Relaxed structures from a DFT study of interstitial N at the 1/2⟨111⟩ edge dislocation in Mo (Im-3m)

They can include metastable forms and reference structures, such as a clean host or a free molecule. Learned potentials proposed many of the starting structures, and made any amorphous part.

The defect in the dipole's cell (Mo609N), relaxed in PBEsol with the first 430 atoms held:
610
Lattice="39.4671 0 0 0.48 30.9928 -2.5555 0 0 7.6665" pbc="T T T"
Mo 0.737 15.525 -1.279
Mo 19.166 15.548 -1.276
Mo 3.352 15.666 -1.283
Mo 16.553 15.688 -1.271
Mo 5.978 15.79 -1.285
Mo 13.926 15.808 -1.269
Mo 8.623 15.868 -1.281
Mo 11.278 15.875 -1.274
Mo 19.305 20.083 -1.265
Mo 3.249 20.169 -1.292
Mo 16.651 20.191 -1.264
Mo 5.921 20.255 -1.288
Mo 8.605 20.305 -1.281
Mo 11.294 20.31 -1.274
Mo 13.979 20.27 -1.267
Mo 19.516 24.539 -1.283
Mo 3.116 24.606 -1.279
Mo 16.776 24.633 -1.279
Mo 5.853 24.684 -1.278
Mo 8.585 24.732 -1.278
Mo 11.314 24.739 -1.277
Mo 14.043 24.704 -1.277
Mo 19.711 28.874 -1.284
Mo 2.982 28.958 -1.275
Mo 16.897 29.002 -1.282
Mo 5.782 29.067 -1.276
Mo 8.563 29.141 -1.276
Mo 14.105 29.103 -1.283
Mo 11.332 29.156 -1.281
Mo 7.921 9.15 -0.061
Mo 0.536 0.027 -0.001
Mo 17.433 0.123 -0.001
Mo 3.369 0.162 -0.002
Mo 6.193 0.287 -0.003
Mo 14.602 0.259 -0.001
Mo 8.998 0.365 -0.001
Mo 11.792 0.355 -0.001
Mo 26 4.092 0.002
Mo 28.751 4.053 -0.001
Mo 31.499 4.063 -0.003
Mo 34.255 4.121 -0.004
Mo 23.237 4.174 0.003
Mo 37.024 4.211 -0.005
Mo 0.342 4.321 -0.009
Mo 20.457 4.281 0.006
Mo 3.151 4.448 -0.015
Mo 17.654 4.41 0.012
Mo 6.005 4.602 -0.018
Mo 14.806 4.567 0.015
Mo 11.882 4.737 0
Mo 8.942 4.756 -0.001
Mo 26.061 8.509 -0.007
Mo 28.769 8.474 -0.003
Mo 31.477 8.481 0.001
Mo 34.185 8.527 0.005
Mo 23.36 8.578 -0.009
Mo 36.887 8.604 0.007
Mo 20.668 8.673 -0.008
Mo 39.581 8.703 0.005
Mo 2.783 8.817 0
Mo 17.996 8.785 -0.003
Mo 15.368 8.926 0.015
Mo 5.402 8.957 -0.021
Mo 10.372 9.237 0.008
Mo 28.786 12.909 -0.006
Mo 31.459 12.915 0.003
Mo 26.12 12.958 -0.013
Mo 34.122 12.977 0.009
Mo 23.472 13.054 -0.015
Mo 36.768 13.08 0.011
Mo 20.845 13.179 -0.012
Mo 39.395 13.207 0.009
Mo 2.541 13.349 0.006
Mo 18.233 13.32 -0.008
Mo 5.145 13.5 0.004
Mo 15.631 13.474 -0.004
Mo 7.76 13.626 0.002
Mo 13.021 13.609 -0.001
Mo 10.391 13.67 0
Mo 20.969 17.727 0.007
Mo 2.426 17.883 -0.013
Mo 18.353 17.864 0.012
Mo 5.066 17.995 -0.012
Mo 15.719 17.981 0.014
Mo 7.724 18.072 -0.007
Mo 10.396 18.096 0.002
Mo 13.065 18.064 0.01
Mo 2.286 22.367 -0.008
Mo 15.813 22.448 0.007
Mo 18.508 22.36 0.006
Mo 4.986 22.452 -0.007
Mo 7.693 22.509 -0.004
Mo 10.401 22.529 0.001
Mo 13.109 22.507 0.004
Mo 2.124 26.756 0.004
Mo 18.688 26.756 -0.007
Mo 4.898 26.854 0.002
Mo 7.657 26.924 0.001
Mo 10.407 26.95 0
Mo 13.156 26.926 -0.003
Mo 15.914 26.857 -0.004
Mo 21.696 30.924 -0.001
Mo 12.836 9.119 0.058
Mo 4.847 6.682 1.25
Mo 7.726 6.818 1.226
Mo 22.242 2.038 1.281
Mo 36.157 2.006 1.274
Mo 38.969 2.127 1.272
Mo 19.421 2.17 1.283
Mo 2.33 2.26 1.269
Mo 16.58 2.319 1.285
Mo 5.179 2.408 1.269
Mo 8.033 2.543 1.271
Mo 13.721 2.477 1.281
Mo 10.875 2.571 1.279
Mo 25.12 6.316 1.276
Mo 27.85 6.268 1.276
Mo 30.578 6.262 1.276
Mo 33.309 6.298 1.277
Mo 22.385 6.396 1.278
Mo 36.044 6.367 1.277
Mo 19.643 6.496 1.283
Mo 38.785 6.46 1.275
Mo 2.066 6.567 1.267
Mo 16.886 6.612 1.296
Mo 14.068 6.742 1.31
Mo 11.056 6.852 1.3
Mo 27.882 10.699 1.27
Mo 30.571 10.69 1.277
Mo 33.258 10.725 1.284
Mo 22.534 10.842 1.262
Mo 25.2 10.752 1.264
Mo 35.934 10.801 1.29
Mo 38.594 10.906 1.29
Mo 1.764 11.03 1.288
Mo 19.887 10.957 1.265
Mo 17.268 11.093 1.27
Mo 4.369 11.178 1.281
Mo 14.681 11.264 1.281
Mo 6.945 11.353 1.271
Mo 12.107 11.42 1.286
Mo 9.524 11.462 1.274
Mo 22.646 15.356 1.27
Mo 38.463 15.43 1.279
Mo 20.036 15.499 1.276
Mo 1.608 15.573 1.275
Mo 17.425 15.642 1.284
Mo 4.225 15.71 1.271
Mo 6.857 15.822 1.271
Mo 14.804 15.772 1.287
Mo 9.509 15.879 1.276
Mo 12.163 15.86 1.284
Mo 20.184 20.042 1.288
Mo 1.477 20.097 1.264
Mo 4.138 20.201 1.263
Mo 14.872 20.248 1.29
Mo 17.538 20.157 1.291
Mo 6.814 20.276 1.27
Mo 9.502 20.311 1.276
Mo 12.19 20.302 1.284
Mo 4.029 24.635 1.277
Mo 17.689 24.604 1.276
Mo 6.765 24.704 1.276
Mo 9.495 24.739 1.278
Mo 12.223 24.732 1.278
Mo 14.953 24.684 1.278
Mo 20.653 28.828 1.27
Mo 1.106 28.876 1.282
Mo 3.917 28.997 1.28
Mo 17.833 28.961 1.272
Mo 6.712 29.097 1.28
Mo 12.255 29.145 1.275
Mo 15.033 29.074 1.272
Mo 9.486 29.154 1.278
Mo 37.95 4.246 2.55
Mo 1.275 4.361 2.545
Mo 4.096 4.495 2.539
Mo 6.971 4.659 2.537
Mo 26.964 8.493 2.55
Mo 21.564 8.639 2.547
Mo 24.26 8.552 2.547
Mo 6.254 9.014 2.521
Mo 8.748 9.203 2.507
Mo 27.007 12.936 2.544
Mo 24.353 13.019 2.54
Mo 21.718 13.135 2.542
Mo 19.102 13.271 2.546
Mo 0.676 17.796 2.544
Mo 3.303 17.923 2.542
Mo 5.95 18.025 2.544
Mo 3.185 22.398 2.547
Mo 5.887 22.475 2.549
Mo 19.617 26.718 2.547
Mo 1.48 0.072 2.554
Mo 18.378 0.075 2.554
Mo 4.312 0.206 2.554
Mo 15.544 0.216 2.554
Mo 7.13 0.321 2.553
Mo 12.727 0.331 2.556
Mo 9.93 0.373 2.554
Mo 24.16 4.143 2.558
Mo 26.917 4.074 2.557
Mo 29.666 4.051 2.554
Mo 32.417 4.078 2.552
Mo 35.176 4.148 2.552
Mo 21.386 4.243 2.561
Mo 18.592 4.365 2.566
Mo 15.761 4.51 2.57
Mo 12.871 4.684 2.567
Mo 9.923 4.78 2.555
Mo 29.671 8.472 2.554
Mo 32.38 8.492 2.558
Mo 35.087 8.55 2.561
Mo 37.787 8.635 2.562
Mo 1.008 8.739 2.56
Mo 18.882 8.746 2.551
Mo 3.665 8.86 2.552
Mo 16.235 8.876 2.562
Mo 13.665 9.045 2.599
Mo 11.18 9.222 2.593
Mo 29.677 12.905 2.552
Mo 32.348 12.93 2.561
Mo 35.006 13.008 2.566
Mo 37.646 13.12 2.566
Mo 0.801 13.253 2.564
Mo 3.409 13.399 2.561
Mo 16.498 13.422 2.551
Mo 6.015 13.547 2.559
Mo 13.892 13.569 2.553
Mo 8.635 13.652 2.557
Mo 11.269 13.661 2.556
Mo 19.227 17.82 2.566
Mo 16.6 17.945 2.569
Mo 13.952 18.041 2.567
Mo 8.614 18.086 2.55
Mo 11.287 18.092 2.56
Mo 19.405 22.326 2.561
Mo 16.712 22.421 2.562
Mo 8.596 22.52 2.553
Mo 11.304 22.526 2.557
Mo 14.012 22.491 2.56
Mo 3.05 26.791 2.558
Mo 16.837 26.826 2.55
Mo 5.819 26.882 2.557
Mo 8.574 26.938 2.556
Mo 11.323 26.948 2.554
Mo 14.074 26.907 2.552
Mo 39.539 30.976 2.555
Mo 23.177 1.997 3.836
Mo 37.092 2.045 3.829
Mo 20.364 2.124 3.837
Mo 0.443 2.17 3.827
Mo 3.277 2.308 3.824
Mo 17.53 2.267 3.84
Mo 14.674 2.425 3.839
Mo 6.132 2.458 3.825
Mo 8.98 2.568 3.826
Mo 11.822 2.555 3.837
Mo 26.031 6.296 3.831
Mo 28.759 6.262 3.831
Mo 31.488 6.269 3.831
Mo 34.22 6.318 3.832
Mo 23.297 6.366 3.832
Mo 36.957 6.397 3.832
Mo 0.233 6.494 3.828
Mo 20.558 6.461 3.835
Mo 2.987 6.605 3.816
Mo 17.809 6.572 3.845
Mo 5.788 6.724 3.801
Mo 8.73 6.847 3.791
Mo 26.093 10.73 3.821
Mo 28.778 10.691 3.827
Mo 31.467 10.697 3.834
Mo 34.152 10.747 3.842
Mo 23.421 10.809 3.817
Mo 36.823 10.834 3.845
Mo 20.767 10.916 3.819
Mo 39.476 10.945 3.845
Mo 18.138 11.045 3.824
Mo 2.636 11.076 3.842
Mo 5.231 11.236 3.833
Mo 15.54 11.203 3.832
Mo 7.805 11.399 3.826
Mo 12.967 11.376 3.841
Mo 10.387 11.468 3.835
Mo 23.518 15.311 3.824
Mo 20.905 15.451 3.829
Mo 39.334 15.478 3.833
Mo 2.48 15.62 3.828
Mo 18.296 15.595 3.837
Mo 15.679 15.732 3.841
Mo 5.101 15.752 3.825
Mo 7.739 15.848 3.828
Mo 13.045 15.837 3.841
Mo 10.394 15.881 3.835
Mo 2.362 20.134 3.819
Mo 18.423 20.121 3.846
Mo 5.028 20.23 3.821
Mo 15.762 20.221 3.846
Mo 7.709 20.293 3.827
Mo 10.398 20.313 3.834
Mo 13.085 20.288 3.841
Mo 2.202 24.575 3.833
Mo 18.602 24.572 3.83
Mo 4.942 24.661 3.832
Mo 7.675 24.72 3.832
Mo 10.405 24.741 3.833
Mo 13.133 24.72 3.833
Mo 15.864 24.66 3.832
Mo 2.045 28.918 3.836
Mo 18.771 28.919 3.827
Mo 4.851 29.034 3.835
Mo 15.964 29.04 3.828
Mo 7.638 29.122 3.835
Mo 13.179 29.128 3.829
Mo 10.409 29.159 3.832
Mo 15.018 6.695 3.86
Mo 12.106 6.833 3.881
Mo 19.324 0.027 5.11
Mo 2.425 0.117 5.11
Mo 5.254 0.248 5.109
Mo 16.488 0.17 5.109
Mo 8.065 0.348 5.109
Mo 13.663 0.298 5.111
Mo 10.86 0.369 5.109
Mo 25.081 4.116 5.113
Mo 27.834 4.061 5.111
Mo 30.582 4.054 5.108
Mo 33.335 4.097 5.107
Mo 22.313 4.207 5.115
Mo 36.099 4.179 5.106
Mo 19.526 4.322 5.119
Mo 38.878 4.283 5.103
Mo 2.211 4.403 5.099
Mo 5.047 4.546 5.093
Mo 16.71 4.458 5.126
Mo 13.843 4.626 5.127
Mo 7.948 4.712 5.099
Mo 10.895 4.772 5.108
Mo 25.16 8.528 5.103
Mo 27.866 8.482 5.106
Mo 30.574 8.474 5.11
Mo 33.283 8.508 5.114
Mo 22.462 8.607 5.102
Mo 35.988 8.576 5.117
Mo 19.774 8.708 5.104
Mo 38.685 8.668 5.117
Mo 1.898 8.776 5.114
Mo 17.114 8.829 5.112
Mo 4.54 8.907 5.101
Mo 14.512 8.981 5.139
Mo 7.095 9.082 5.061
Mo 9.574 9.234 5.087
Mo 27.895 12.919 5.101
Mo 30.568 12.907 5.111
Mo 25.235 12.986 5.096
Mo 33.236 12.951 5.118
Mo 35.888 13.042 5.121
Mo 22.594 13.093 5.096
Mo 19.972 13.224 5.099
Mo 38.521 13.163 5.121
Mo 1.672 13.3 5.119
Mo 4.277 13.45 5.115
Mo 17.365 13.37 5.104
Mo 14.762 13.523 5.107
Mo 6.886 13.59 5.114
Mo 12.146 13.64 5.111
Mo 9.513 13.667 5.112
Mo 1.55 17.84 5.099
Mo 20.099 17.774 5.12
Mo 17.478 17.906 5.124
Mo 4.184 17.96 5.098
Mo 14.837 18.013 5.123
Mo 6.836 18.051 5.101
Mo 9.504 18.094 5.109
Mo 12.177 18.081 5.118
Mo 4.085 22.426 5.103
Mo 17.611 22.392 5.118
Mo 6.79 22.494 5.105
Mo 9.499 22.527 5.11
Mo 12.207 22.519 5.113
Mo 14.913 22.471 5.117
Mo 3.974 26.824 5.113
Mo 17.761 26.792 5.105
Mo 6.739 26.905 5.112
Mo 9.491 26.947 5.111
Mo 12.239 26.94 5.108
Mo 14.993 26.884 5.107
Mo 20.75 30.972 5.11
Mo 12.011 9.179 5.168
Mo 6.746 6.771 6.35
Mo 21.304 2.08 6.392
Mo 38.03 2.085 6.383
Mo 1.385 2.214 6.382
Mo 18.477 2.218 6.394
Mo 4.227 2.357 6.38
Mo 15.628 2.372 6.396
Mo 7.084 2.505 6.384
Mo 12.77 2.521 6.391
Mo 9.927 2.575 6.386
Mo 24.209 6.34 6.387
Mo 26.94 6.28 6.386
Mo 29.668 6.26 6.387
Mo 32.398 6.281 6.387
Mo 35.132 6.341 6.387
Mo 21.472 6.427 6.389
Mo 37.871 6.428 6.387
Mo 1.149 6.53 6.381
Mo 18.727 6.533 6.397
Mo 3.913 6.644 6.367
Mo 15.956 6.653 6.412
Mo 13.098 6.794 6.433
Mo 9.837 6.851 6.375
Mo 26.987 10.712 6.378
Mo 29.674 10.688 6.385
Mo 32.363 10.709 6.392
Mo 24.31 10.779 6.374
Mo 35.044 10.772 6.399
Mo 21.649 10.878 6.373
Mo 37.71 10.868 6.401
Mo 0.888 10.987 6.401
Mo 19.011 11 6.377
Mo 3.505 11.125 6.396
Mo 16.403 11.146 6.383
Mo 6.089 11.297 6.385
Mo 13.826 11.325 6.396
Mo 8.665 11.438 6.381
Mo 11.248 11.452 6.396
Mo 21.775 15.403 6.383
Mo 37.592 15.383 6.391
Mo 31.555 24.146 -1.487
Mo 29.688 19.525 -1.27
Mo 27.095 19.613 -1.28
Mo 32.262 19.613 -1.264
Mo 24.524 19.794 -1.268
Mo 34.841 19.769 -1.286
Mo 37.438 19.926 -1.294
Mo 21.928 19.951 -1.266
Mo 0.597 20.056 -1.293
Mo 27.835 24.129 -1.334
Mo 25.036 24.305 -1.295
Mo 34.333 24.282 -1.265
Mo 22.253 24.428 -1.286
Mo 37.105 24.398 -1.278
Mo 0.378 24.507 -1.281
Mo 28.273 28.411 -1.27
Mo 31.096 28.429 -1.273
Mo 25.4 28.575 -1.279
Mo 33.963 28.564 -1.283
Mo 22.542 28.736 -1.284
Mo 36.81 28.703 -1.279
Mo 39.637 28.835 -1.275
Mo 28.802 17.337 0.003
Mo 26.177 17.426 0.004
Mo 31.438 17.351 0
Mo 34.055 17.46 -0.004
Mo 23.571 17.574 0.005
Mo 36.66 17.605 -0.008
Mo 39.27 17.749 -0.011
Mo 28.852 21.71 -0.006
Mo 26.389 21.952 -0.015
Mo 33.813 21.995 0.016
Mo 23.824 22.121 0.001
Mo 36.415 22.14 -0.011
Mo 21.184 22.251 0.007
Mo 39.07 22.261 -0.011
Mo 30.198 26.097 0.008
Mo 27.188 26.304 0.003
Mo 33.148 26.369 -0.012
Mo 24.299 26.498 -0.013
Mo 36.003 26.517 0.002
Mo 21.477 26.638 -0.01
Mo 38.808 26.644 0.002
Mo 30.144 30.618 0
Mo 27.354 30.659 0
Mo 32.943 30.682 -0.004
Mo 24.534 30.782 0.002
Mo 35.768 30.804 -0.003
Mo 38.599 30.934 -0.002
Mo 31.289 21.899 0.064
N 30.608 23.972 0.303
Mo 30.586 1.846 1.275
Mo 25.044 1.924 1.282
Mo 27.821 1.851 1.28
Mo 33.362 1.907 1.273
Mo 27.91 15.139 1.271
Mo 30.565 15.122 1.278
Mo 25.267 15.224 1.267
Mo 33.215 15.181 1.283
Mo 35.846 15.293 1.282
Mo 30.552 19.542 1.287
Mo 27.959 19.572 1.277
Mo 25.383 19.732 1.282
Mo 33.116 19.671 1.273
Mo 35.702 19.827 1.265
Mo 22.797 19.902 1.289
Mo 38.308 19.971 1.261
Mo 28.791 24.056 1.292
Mo 32.382 24.204 1.309
Mo 25.944 24.255 1.268
Mo 35.257 24.323 1.281
Mo 23.172 24.389 1.263
Mo 38.019 24.435 1.275
Mo 1.293 24.542 1.274
Mo 20.426 24.504 1.274
Mo 29.209 28.41 1.276
Mo 26.36 28.515 1.278
Mo 32.042 28.458 1.269
Mo 34.91 28.607 1.272
Mo 23.492 28.685 1.272
Mo 37.752 28.748 1.279
Mo 34.922 17.51 2.548
Mo 37.53 17.653 2.546
Mo 27.215 21.872 2.529
Mo 37.294 22.185 2.544
Mo 0.495 22.298 2.544
Mo 25.252 26.441 2.547
Mo 34.098 26.417 2.547
Mo 22.414 26.592 2.545
Mo 33.883 30.72 2.549
Mo 29.679 17.327 2.555
Mo 27.047 17.383 2.56
Mo 32.313 17.378 2.553
Mo 24.436 17.52 2.559
Mo 21.837 17.676 2.562
Mo 29.688 21.734 2.595
Mo 32.152 21.852 2.631
Mo 24.688 22.069 2.556
Mo 34.675 22.051 2.554
Mo 22.069 22.213 2.562
Mo 28.187 26.252 2.566
Mo 31.146 26.277 2.586
Mo 36.939 26.561 2.556
Mo 39.738 26.682 2.558
Mo 28.283 30.637 2.555
Mo 31.075 30.634 2.553
Mo 25.476 30.738 2.556
Mo 36.711 30.847 2.552
Mo 22.642 30.878 2.555
Mo 28.742 1.84 3.834
Mo 25.972 1.894 3.836
Mo 31.509 1.861 3.828
Mo 34.292 1.938 3.828
Mo 28.795 15.122 3.83
Mo 31.451 15.136 3.835
Mo 26.145 15.19 3.823
Mo 34.095 15.213 3.838
Mo 36.719 15.338 3.836
Mo 28.818 19.537 3.833
Mo 31.408 19.554 3.845
Mo 26.236 19.663 3.835
Mo 33.985 19.705 3.829
Mo 23.661 19.847 3.843
Mo 36.567 19.879 3.818
Mo 21.057 19.997 3.846
Mo 39.185 20.014 3.817
Mo 30.312 24.149 3.836
Mo 26.928 24.198 3.811
Mo 33.404 24.235 3.816
Mo 24.099 24.347 3.821
Mo 36.185 24.362 3.837
Mo 21.34 24.466 3.828
Mo 38.934 24.472 3.829
Mo 30.146 28.424 3.837
Mo 27.31 28.471 3.839
Mo 33.009 28.518 3.821
Mo 24.443 28.633 3.829
Mo 35.86 28.656 3.831
Mo 21.596 28.783 3.827
Mo 38.697 28.792 3.835
Mo 30.559 17.333 5.114
Mo 27.925 17.353 5.114
Mo 33.186 17.415 5.108
Mo 25.307 17.472 5.116
Mo 22.705 17.626 5.117
Mo 35.795 17.553 5.104
Mo 38.399 17.702 5.1
Mo 28.045 21.808 5.083
Mo 30.488 21.751 5.148
Mo 32.983 21.908 5.143
Mo 25.546 22.01 5.1
Mo 35.54 22.096 5.108
Mo 22.948 22.169 5.117
Mo 38.179 22.224 5.098
Mo 1.391 22.332 5.101
Mo 20.294 22.289 5.117
Mo 29.188 26.195 5.13
Mo 32.178 26.347 5.074
Mo 26.215 26.388 5.096
Mo 23.356 26.546 5.101
Mo 35.056 26.468 5.109
Mo 37.877 26.604 5.113
Mo 1.199 26.72 5.113
Mo 20.545 26.68 5.101
Mo 29.215 30.622 5.114
Mo 26.418 30.693 5.114
Mo 32.009 30.654 5.108
Mo 23.588 30.83 5.112
Mo 34.826 30.762 5.107
Mo 37.654 30.89 5.109
Mo 29.663 1.84 6.387
Mo 26.897 1.869 6.392
Mo 32.433 1.88 6.384
Mo 24.113 1.958 6.392
Mo 35.224 1.972 6.384
Mo 29.681 15.118 6.387
Mo 27.027 15.16 6.38
Mo 32.334 15.155 6.393
Mo 24.391 15.265 6.379
Mo 34.97 15.253 6.394

The defect in the perfect supercell (Mo216N), relaxed in PBEsol with the first 30 atoms held:
217
Lattice="21.6841 0 0 10.8421 19.9182 3.8332 0 0 7.6665" pbc="T T T"
Mo 12.649 2.213 1.278
Mo 12.649 6.639 1.278
Mo 11.746 8.853 2.556
Mo 17.167 13.279 2.556
Mo 28.009 13.279 2.556
Mo 10.842 11.066 3.833
Mo 13.553 11.066 3.833
Mo 21.684 15.492 3.833
Mo 24.395 15.492 3.833
Mo 12.649 0 5.111
Mo 12.649 4.426 5.111
Mo 12.649 8.853 5.111
Mo 7.228 13.279 5.111
Mo 18.07 13.279 5.111
Mo 23.491 17.705 5.111
Mo 11.746 11.066 6.389
Mo 14.456 11.066 6.389
Mo 22.588 15.492 6.389
Mo 25.298 15.492 6.389
Mo 13.553 8.853 7.667
Mo 8.132 13.279 7.667
Mo 18.974 13.279 7.667
Mo 24.395 17.705 7.667
Mo 9.939 11.066 8.944
Mo 12.649 11.066 8.944
Mo 15.36 11.066 8.944
Mo 20.781 15.492 8.944
Mo 23.491 15.492 8.944
Mo 26.202 15.492 8.944
Mo 22.588 17.705 10.222
Mo 8.126 0.002 0.003
Mo 10.84 -0.001 0.001
Mo 1.804 2.24 1.212
Mo 20.75 2.187 1.245
Mo 4.535 2.232 1.302
Mo 7.233 2.213 1.292
Mo 9.939 2.211 1.283
Mo 15.355 2.214 1.273
Mo 18.054 2.208 1.264
Mo 9.951 6.642 1.285
Mo 20.786 6.633 1.279
Mo 4.586 6.727 1.342
Mo 7.254 6.655 1.294
Mo 23.492 6.694 1.321
Mo 3.605 0.011 2.532
Mo 17.168 4.426 2.546
Mo 19.885 4.422 2.528
Mo 6.316 0.006 2.558
Mo 9.032 -0.001 2.558
Mo 11.743 -0.001 2.556
Mo 14.45 -0.002 2.552
Mo 3.634 4.446 2.636
Mo 6.341 4.44 2.585
Mo 9.044 4.427 2.565
Mo 11.75 4.425 2.558
Mo 14.456 4.429 2.553
Mo 22.604 4.447 2.575
Mo 19.88 8.85 2.563
Mo 6.349 8.882 2.579
Mo 9.045 8.859 2.562
Mo 14.457 8.853 2.556
Mo 17.17 8.851 2.557
Mo 22.583 8.864 2.572
Mo 25.308 8.882 2.578
Mo 19.875 13.279 2.557
Mo 22.584 13.283 2.558
Mo 25.297 13.283 2.559
Mo 2.694 2.192 3.813
Mo 8.13 2.213 3.843
Mo 10.842 2.21 3.837
Mo 13.549 2.214 3.831
Mo 16.254 2.212 3.824
Mo 18.957 2.2 3.804
Mo 21.665 2.194 3.752
Mo 8.145 6.649 3.849
Mo 10.849 6.641 3.837
Mo 13.555 6.641 3.833
Mo 16.267 6.641 3.831
Mo 18.982 6.634 3.83
Mo 8.14 11.074 3.839
Mo 16.265 11.064 3.834
Mo 18.973 11.063 3.836
Mo 21.681 11.068 3.839
Mo 24.393 11.077 3.843
Mo 27.111 11.078 3.845
Mo 10.841 15.478 3.825
Mo 13.556 15.488 3.826
Mo 16.265 15.493 3.831
Mo 18.973 15.494 3.832
Mo 27.101 15.488 3.83
Mo 29.81 15.48 3.827
Mo 10.808 19.857 3.824
Mo 5.413 2.218 3.861
Mo 21.693 6.629 3.857
Mo 5.444 6.663 3.858
Mo 24.404 6.658 3.861
Mo 4.513 0.007 5.11
Mo 7.225 0.003 5.114
Mo 9.935 -0.001 5.113
Mo 7.244 4.431 5.125
Mo 9.944 4.426 5.116
Mo 15.359 4.428 5.106
Mo 18.065 4.427 5.097
Mo 20.763 4.408 5.086
Mo 4.548 4.453 5.144
Mo 18.074 8.847 5.115
Mo 20.782 8.847 5.119
Mo 7.242 8.866 5.123
Mo 9.947 8.856 5.117
Mo 15.361 8.852 5.11
Mo 23.492 8.869 5.124
Mo 26.212 8.878 5.122
Mo 9.941 13.274 5.109
Mo 12.653 13.277 5.109
Mo 15.362 13.278 5.109
Mo 20.778 13.28 5.114
Mo 23.487 13.281 5.113
Mo 26.2 13.284 5.114
Mo 9.929 17.68 5.1
Mo 12.648 17.689 5.098
Mo 15.358 17.711 5.104
Mo 18.066 17.711 5.107
Mo 20.779 17.706 5.112
Mo 26.194 17.702 5.106
Mo 28.899 17.692 5.1
Mo 23.495 4.4 5.177
Mo 22.374 1.956 6.226
Mo 3.572 2.248 6.412
Mo 6.322 2.214 6.399
Mo 9.04 2.213 6.395
Mo 11.743 2.213 6.391
Mo 14.453 2.212 6.384
Mo 17.147 2.213 6.378
Mo 19.815 2.19 6.362
Mo 9.049 6.646 6.397
Mo 11.751 6.639 6.39
Mo 14.458 6.641 6.388
Mo 17.172 6.637 6.386
Mo 19.891 6.623 6.394
Mo 3.649 6.7 6.399
Mo 6.352 6.663 6.412
Mo 22.602 6.665 6.407
Mo 6.33 11.078 6.395
Mo 9.04 11.07 6.392
Mo 17.167 11.063 6.39
Mo 19.876 11.065 6.391
Mo 22.585 11.07 6.396
Mo 25.3 11.08 6.397
Mo 9.03 15.48 6.378
Mo 11.748 15.481 6.379
Mo 14.459 15.49 6.383
Mo 17.168 15.495 6.386
Mo 19.876 15.494 6.388
Mo 28 15.484 6.383
Mo 11.737 19.9 6.361
Mo 27.995 19.909 6.374
Mo 30.697 19.895 6.364
N 1.807 3.32 7.028
Mo 21.726 4.392 7.644
Mo 10.832 17.676 7.645
Mo 29.792 17.676 7.643
Mo 5.407 0.017 7.661
Mo 13.547 0 7.665
Mo 5.483 4.449 7.694
Mo 8.152 4.427 7.678
Mo 10.845 4.428 7.671
Mo 13.555 4.427 7.665
Mo 16.258 4.427 7.66
Mo 18.976 4.426 7.657
Mo 18.976 8.848 7.67
Mo 5.439 8.88 7.679
Mo 8.145 8.864 7.677
Mo 10.848 8.855 7.669
Mo 16.264 8.851 7.667
Mo 21.681 8.861 7.676
Mo 24.405 8.88 7.686
Mo 10.844 13.275 7.663
Mo 13.556 13.275 7.664
Mo 16.266 13.279 7.665
Mo 21.68 13.281 7.669
Mo 24.393 13.283 7.67
Mo 27.105 13.282 7.668
Mo 13.558 17.694 7.651
Mo 16.261 17.708 7.659
Mo 18.97 17.707 7.666
Mo 21.683 17.704 7.667
Mo 27.095 17.699 7.66
Mo 2.924 4.684 7.829
Mo 15.363 6.64 8.942
Mo 18.073 6.637 8.942
Mo 7.234 11.075 8.949
Mo 18.07 11.063 8.946
Mo 20.778 11.067 8.949
Mo 9.936 15.479 8.933
Mo 12.653 15.481 8.936
Mo 15.363 15.491 8.94
Mo 18.07 15.495 8.943
Mo 28.907 15.483 8.94
Mo 31.555 19.831 8.88
Mo 12.648 19.864 8.901
Mo 26.19 19.916 8.937
Mo 28.887 19.903 8.928
Mo 23.488 11.077 8.953
Mo 26.205 11.079 8.956
Mo 9.036 13.276 10.22
Mo 11.748 13.275 10.219
Mo 14.46 13.277 10.22
Mo 11.736 17.678 10.203
Mo 14.46 17.697 10.213
Mo 17.164 17.71 10.218
Mo 19.876 17.707 10.222
Mo 25.293 17.703 10.22
Mo 27.995 17.694 10.212
Mo 30.701 17.678 10.209
Mo 13.539 19.892 11.482
Mo 27.092 19.912 11.492
Mo 29.789 19.895 11.477
